Relaxed crystal structures

Hg2ZnTe3 (Imm2), relaxed in r2SCAN+rVV10:
{"group": "Imm2", "cell": {"a": 4.493, "b": 13.496, "c": 6.396}, "sites": [["Zn", "2a", 0, 0, 0], ["Hg", "4d", 0, 0.3366, 0.0019], ["Te", "2b", 0, 0.5, 0.2767], ["Te", "4d", 0, 0.1593, 0.2364]]}

CuHg2Te3 (Imm2), relaxed in r2SCAN:
{"group": "Imm2", "cell": {"a": 4.432, "b": 13.411, "c": 6.319}, "sites": [["Cu", "2a", 0, 0, 0], ["Hg", "4d", 0, 0.3365, 0.0172], ["Te", "2b", 0, 0.5, 0.2967], ["Te", "4d", 0, 0.1537, 0.2378]]}
